Relaxed surfaces of Zn2PN3 (Cmc21)

Miller indices refer to the conventional cell with roughly a = 9.3 Å, b = 5.5 Å, c = 4.9 Å. A slab's termination, or an adsorbate's site, needn't be the most stable one. Unless it was free, the lattice is the bulk crystal's, which may come from another functional.

A (100) slab (18 N, 6 P and 12 Zn atoms), relaxed in r2SCAN:
36
Lattice="4.9313 0 0 0 5.4476 0 0 0 26.3466" pbc="T T F"
N 4.442 1.071 7.117
N 1.977 4.376 7.117
Zn 2.541 0.776 7.19
Zn 0.076 4.671 7.19
P 4.847 1.846 8.46
N 1.629 2.074 8.481
N 4.095 3.373 8.481
P 2.381 3.601 8.46
N 4.454 1.084 9.847
N 1.989 4.364 9.847
Zn 2.462 0.859 10.064
Zn 4.927 4.588 10.064
Zn 4.927 1.86 11.626
Zn 2.462 3.587 11.626
N 1.988 1.654 11.827
N 4.454 3.793 11.827
N 4.107 0.651 13.173
P 2.399 0.867 13.173
P 4.865 4.58 13.173
N 1.642 4.797 13.173
N 1.988 1.654 14.52
N 4.454 3.793 14.52
Zn 4.927 1.86 14.721
Zn 2.462 3.587 14.721
Zn 2.462 0.859 16.283
Zn 4.927 4.588 16.283
N 4.454 1.084 16.499
N 1.989 4.364 16.499
P 4.847 1.846 17.887
N 1.629 2.074 17.866
N 4.095 3.373 17.866
P 2.381 3.601 17.887
Zn 2.541 0.776 19.157
N 4.442 1.071 19.23
N 1.977 4.376 19.23
Zn 0.076 4.671 19.157

A (010) slab (24 N, 8 P and 16 Zn atoms), relaxed in r2SCAN:
48
Lattice="4.9313 0 0 0 9.329 0 0 0 23.5399" pbc="T T F"
N 1.671 0 7.093
N 2.007 3.318 7.362
N 2.007 6.011 7.362
Zn 0.114 3.099 7.451
Zn 0.114 6.23 7.451
P 0.206 0 7.564
N 4.408 1.347 7.983
Zn 2.462 1.552 8.041
Zn 2.462 7.777 8.041
N 4.408 7.982 7.983
P 2.378 4.664 8.118
N 4.111 4.664 8.395
N 1.622 4.664 9.711
P 4.861 4.664 9.943
Zn 4.901 1.554 10.006
Zn 4.901 7.775 10.006
N 1.959 1.35 10.089
N 1.959 7.979 10.089
N 4.417 3.324 10.719
N 4.417 6.005 10.719
P 2.357 0 10.869
Zn 2.42 3.131 10.867
Zn 2.42 6.198 10.867
N 4.071 0 11.126
N 1.605 0 12.414
P 4.822 0 12.671
Zn 4.886 3.131 12.673
Zn 4.886 6.198 12.673
N 1.952 3.324 12.821
N 1.952 6.005 12.821
N 4.425 1.35 13.451
Zn 2.435 1.554 13.534
Zn 2.435 7.775 13.534
N 4.425 7.979 13.451
P 2.395 4.664 13.597
N 4.088 4.664 13.829
N 1.645 4.664 15.145
P 4.843 4.664 15.422
Zn 4.927 1.552 15.499
Zn 4.927 7.777 15.499
N 1.942 1.347 15.557
N 1.942 7.982 15.557
P 2.671 0 15.976
Zn 2.58 3.099 16.089
Zn 2.58 6.23 16.089
N 4.473 3.318 16.178
N 4.473 6.011 16.178
N 4.137 0 16.447
